Relaxed structures: Pnma GeSe(001) on F-43m HfPdSn(110)

2 cells of GeSe(001) on 3 of HfPdSn(110), with [010] along [1-1-2]; the film is strained by +1.9% and +0.1% in the plane and −1.6% along its normal. The learned potential PET-MAD placed the film on the substrate, for up to three pairs of terminations. DFT then relaxed up to 6 Å on each side of the interface, with the rest of the substrate held and the rest of the film rigid, and the same atoms of each slab alone.

The interface (40 Ge, 30 Hf, 30 Pd, 40 Se and 30 Sn atoms), relaxed in r2SCAN+rVV10:
170
Lattice="4.4555 6.301 0 -8.911 6.301 0 0 0 57.6" pbc="T T F"
Sn -6.681 6.199 6.557
Sn -2.226 6.199 6.557
Sn 2.23 6.199 6.557
Pd 0.001 1.553 6.837
Pd -4.455 7.854 6.837
Pd 0.001 7.854 6.837
Hf -2.224 3.116 6.869
Hf -6.679 9.418 6.869
Hf -2.224 9.418 6.869
Hf 0.002 0.003 8.937
Hf -4.453 6.304 8.937
Hf 0.002 6.304 8.937
Sn -4.455 3.163 8.988
Sn 0 3.163 8.988
Pd -6.684 4.73 9.013
Pd -2.228 4.73 9.013
Pd 2.227 4.73 9.013
Sn -4.455 9.464 8.988
Pd 0 1.575 11.215
Hf -2.228 3.151 11.215
Hf 2.228 3.151 11.215
Sn -6.683 6.301 11.215
Sn -2.228 6.301 11.215
Sn 2.228 6.301 11.215
Pd -4.455 7.876 11.215
Pd 0 7.876 11.215
Hf -2.228 9.452 11.215
Hf 0 0 13.443
Sn -4.456 3.151 13.443
Sn 0 3.151 13.443
Pd -6.683 4.726 13.443
Pd -2.228 4.726 13.443
Pd 2.228 4.726 13.443
Hf -4.455 6.301 13.443
Hf 0 6.301 13.443
Sn -4.455 9.452 13.443
Pd 0 1.575 15.67
Hf -2.228 3.151 15.67
Hf 2.228 3.151 15.67
Sn -6.683 6.301 15.67
Sn -2.228 6.301 15.67
Sn 2.228 6.301 15.67
Pd -4.455 7.876 15.67
Pd 0 7.876 15.67
Hf -2.228 9.452 15.67
Hf 0 0 17.898
Sn -4.456 3.151 17.898
Sn 0 3.151 17.898
Pd -6.683 4.726 17.898
Pd -2.228 4.726 17.898
Pd 2.228 4.726 17.898
Hf -4.455 6.301 17.898
Hf 0 6.301 17.898
Sn -4.455 9.452 17.898
Pd 0 1.575 20.126
Hf -2.228 3.151 20.126
Hf 2.228 3.151 20.126
Sn -6.683 6.301 20.126
Sn -2.228 6.301 20.126
Sn 2.228 6.301 20.126
Pd -4.455 7.876 20.126
Pd 0 7.876 20.126
Hf -2.228 9.452 20.126
Pd 2.23 4.721 22.323
Sn -4.441 9.445 22.347
Sn -0.01 3.144 22.351
Pd -6.679 4.726 22.356
Pd -2.23 4.727 22.37
Hf -8.904 6.297 22.357
Hf -4.456 6.292 22.367
Hf -0.007 6.301 22.36
Sn -0.001 9.447 22.354
Sn 2.214 6.339 24.515
Hf -6.666 9.42 24.511
Pd -0.003 1.557 24.587
Hf -2.243 3.148 24.598
Sn -6.668 6.305 24.611
Sn -2.22 6.294 24.634
Pd -4.439 7.851 24.575
Pd -0.008 7.881 24.585
Hf -2.232 9.46 24.582
Sn 0.028 3.324 26.617
Pd 2.19 4.75 26.575
Sn -4.412 3.284 26.741
Sn -4.581 9.504 26.743
Pd -6.719 4.794 26.8
Hf -0.051 0.062 26.921
Pd -2.155 4.789 26.881
Hf -0.016 6.528 27.025
Hf -4.388 6.364 27.052
Ge -2.372 8.383 27.747
Se 2.2 6.21 28.629
Se 0.311 1.922 28.796
Ge -7.027 5.57 29.229
Ge -2.21 4.899 29.359
Ge -0.066 7.917 29.511
Se -4.221 6.251 29.71
Ge -5.143 10.733 29.711
Ge -6.385 8.267 29.999
Se -2.116 9.347 30.04
Se -2.774 2.861 30.798
Se -0.626 5.841 31.097
Se 3.256 5.529 31.934
Se 1.079 2.476 31.977
Ge -4.661 4.114 32.199
Ge -2.494 7.215 32.247
Ge 0.008 0.785 33.551
Ge 2.22 3.987 33.641
Se -0.888 8.518 33.805
Se -3.164 5.323 33.909
Se -6.894 5.655 33.998
Se -4.666 8.806 33.998
Ge -1.129 3.94 34.474
Ge 1.099 7.09 34.474
Ge -5.584 7.087 35.694
Ge -3.356 10.238 35.694
Se 1.304 2.233 36.248
Se -2.439 2.508 36.17
Se 3.531 5.384 36.248
Se -0.211 5.659 36.17
Ge -4.459 3.961 36.717
Ge -2.231 7.112 36.717
Ge -0.007 0.805 37.942
Ge 2.22 3.955 37.942
Se -3.151 5.386 38.412
Se -0.923 8.537 38.412
Se -6.894 5.655 38.495
Se -4.666 8.806 38.495
Ge -1.129 3.94 38.971
Ge 1.099 7.09 38.971
Ge -5.584 7.087 40.191
Ge -3.356 10.238 40.191
Se 1.304 2.233 40.745
Se -2.439 2.508 40.666
Se 3.531 5.384 40.745
Se -0.211 5.659 40.666
Ge -4.459 3.961 41.213
Ge -2.231 7.112 41.213
Ge -0.007 0.805 42.438
Ge 2.22 3.955 42.438
Se -3.151 5.386 42.909
Se -0.923 8.537 42.909
Se -6.894 5.655 42.991
Se -4.666 8.806 42.991
Ge -1.129 3.94 43.467
Ge 1.099 7.09 43.467
Ge -5.584 7.087 44.687
Ge -3.356 10.238 44.687
Se 1.304 2.233 45.242
Se -2.439 2.508 45.163
Se 3.531 5.384 45.242
Se -0.211 5.659 45.163
Ge -4.459 3.945 45.789
Ge -2.232 7.096 45.789
Ge -0.073 0.843 46.911
Ge 2.155 3.993 46.911
Se -3.142 5.374 47.473
Se -6.925 5.684 47.542
Se -0.914 8.524 47.473
Se -4.698 8.835 47.542
Ge -1.115 3.94 48.066
Ge 1.113 7.09 48.066
Ge -5.593 7.103 49.198
Ge -3.365 10.253 49.198
Se 1.232 2.282 49.652
Se -2.522 2.572 49.736
Se 3.46 5.432 49.652
Se -0.294 5.722 49.736
Ge -0.713 1.293 51
Ge 1.515 4.444 51

The strained slab of Pnma GeSe(001) alone (40 Ge and 40 Se atoms), relaxed in r2SCAN+rVV10:
80
Lattice="4.4555 6.301 0 -8.911 6.301 0 0 0 35.84" pbc="T T F"
Ge -5.135 4.401 6.533
Ge -2.909 7.552 6.531
Se -6.951 5.683 7.77
Se -4.725 8.835 7.768
Se -3.224 5.413 7.914
Se -0.997 8.563 7.913
Ge -1.124 3.93 8.311
Ge 1.102 7.081 8.308
Ge -5.55 7.056 9.462
Ge -3.323 10.205 9.462
Se 1.328 2.194 10.001
Se -2.441 2.497 9.984
Se 3.556 5.344 10.001
Se -0.213 5.649 9.985
Ge -4.52 3.967 10.585
Ge -2.292 7.117 10.587
Ge 0.008 0.764 11.702
Ge 2.236 3.915 11.703
Se -3.146 5.356 12.263
Se -6.879 5.629 12.336
Se -0.918 8.508 12.262
Se -4.652 8.78 12.336
Ge -1.114 3.914 12.812
Ge 1.114 7.064 12.812
Ge -5.569 7.061 14.032
Ge -3.341 10.211 14.032
Se -2.424 2.482 14.508
Se -0.197 5.632 14.508
Se 1.318 2.207 14.586
Se 3.546 5.357 14.586
Ge -4.444 3.935 15.055
Ge -2.216 7.085 15.055
Ge 0.007 0.778 16.28
Ge 2.235 3.929 16.28
Se -3.136 5.36 16.75
Se -6.879 5.629 16.833
Se -0.908 8.511 16.75
Se -4.652 8.78 16.833
Ge -1.114 3.914 17.308
Ge 1.114 7.064 17.308
Ge -5.569 7.061 18.529
Ge -3.341 10.211 18.529
Se -2.424 2.482 19.004
Se -0.197 5.632 19.004
Se 1.318 2.207 19.083
Se 3.546 5.357 19.083
Ge -4.444 3.935 19.551
Ge -2.216 7.085 19.551
Ge 0.007 0.778 20.777
Ge 2.235 3.929 20.777
Se -3.136 5.36 21.247
Se -0.908 8.511 21.247
Se -6.879 5.629 21.329
Se -4.652 8.78 21.329
Ge -1.114 3.914 21.805
Ge 1.114 7.064 21.805
Ge -5.569 7.061 23.025
Ge -3.341 10.211 23.025
Se -2.424 2.482 23.501
Se -0.197 5.632 23.501
Se 1.318 2.207 23.58
Se 3.546 5.357 23.58
Ge -4.445 3.919 24.127
Ge -2.217 7.069 24.127
Ge -0.058 0.817 25.249
Ge 2.17 3.967 25.249
Se -3.127 5.348 25.811
Se -0.9 8.498 25.811
Se -6.911 5.658 25.88
Se -4.683 8.809 25.88
Ge -1.1 3.914 26.404
Ge 1.127 7.064 26.404
Ge -5.578 7.076 27.536
Ge -3.35 10.227 27.536
Se 1.247 2.256 27.99
Se 3.475 5.406 27.99
Se -2.507 2.545 28.074
Se -0.28 5.696 28.074
Ge -0.698 1.267 29.338
Ge 1.53 4.417 29.338
